Relaxed structures: F-43m ZnSe(110) on F-43m CdTe(110)

4 cells of ZnSe(110) on 3 of CdTe(110), with [1-10] along [1-1-2]; the film is strained by +0.1% and +0.1% in the plane and +0.0% along its normal. The learned potential PET-MAD placed the film on the substrate, for up to three pairs of terminations. DFT then relaxed up to 6 Å on each side of the interface, with the rest of the substrate held and the rest of the film rigid, and the same atoms of each slab alone.

The strained slab of F-43m ZnSe(110) alone (40 Se and 40 Zn atoms), relaxed in r2SCAN+rVV10:
80
Lattice="4.6152 6.5269 0 -9.2304 6.5269 0 0 0 32" pbc="T T F"
Se 0.7 1.589 6.876
Se -3.917 4.853 6.874
Se 3.007 4.854 6.874
Se -1.609 8.117 6.875
Zn -1.849 5.839 7.506
Zn -6.464 9.103 7.508
Zn 0.459 9.102 7.508
Zn -4.156 12.365 7.506
Zn -0.345 2.326 8.943
Zn -4.96 5.59 8.943
Zn 1.963 5.589 8.943
Zn -2.652 8.851 8.943
Se -0.351 4.777 9.041
Se -4.967 8.041 9.042
Se 1.956 8.041 9.041
Se -2.659 11.303 9.041
Se 0.785 1.524 10.997
Se -3.83 4.788 10.997
Se 3.093 4.789 10.996
Zn -1.517 5.6 11.038
Se -1.522 8.051 10.997
Zn -6.133 8.864 11.039
Zn 0.791 8.864 11.038
Zn -3.824 12.128 11.037
Zn -0.353 2.329 13.008
Se -0.353 4.776 13.008
Zn -4.968 5.592 13.008
Zn 1.955 5.592 13.008
Se -4.968 8.04 13.008
Se 1.955 8.04 13.008
Zn -2.66 8.856 13.008
Se -2.66 11.303 13.008
Se 0.801 1.513 15.003
Se -3.814 4.776 15.003
Se 3.109 4.776 15.003
Zn -1.507 5.592 15.003
Se -1.507 8.04 15.003
Zn -6.122 8.855 15.003
Zn 0.801 8.856 15.003
Zn -3.814 12.119 15.003
Zn -0.353 2.329 16.999
Se -0.353 4.776 16.999
Zn -4.968 5.592 16.999
Zn 1.955 5.592 16.999
Se -4.968 8.04 16.999
Se 1.955 8.04 16.999
Zn -2.66 8.856 16.999
Se -2.66 11.303 16.999
Se 0.801 1.513 18.995
Se -3.814 4.776 18.995
Se 3.109 4.776 18.995
Zn -1.507 5.592 18.995
Se -1.507 8.04 18.995
Zn -6.122 8.855 18.995
Zn 0.801 8.856 18.995
Zn -3.814 12.119 18.995
Zn -0.361 2.338 20.963
Se -0.366 4.788 21.005
Zn -4.977 5.602 20.963
Zn 1.946 5.602 20.963
Se -4.982 8.051 21.005
Se 1.941 8.051 21.005
Zn -2.669 8.865 20.963
Se -2.674 11.315 21.005
Se 0.803 1.513 22.961
Se -3.813 4.776 22.961
Se 3.11 4.776 22.961
Se -1.505 8.04 22.961
Zn -1.499 5.589 23.057
Zn -6.114 8.853 23.057
Zn 0.809 8.853 23.057
Zn -3.806 12.116 23.057
Zn -0.696 2.57 24.495
Zn -5.311 5.833 24.495
Zn 1.612 5.833 24.495
Zn -3.004 9.097 24.495
Se -0.458 4.85 25.126
Se -5.073 8.113 25.126
Se 1.85 8.113 25.126
Se -2.765 11.377 25.126
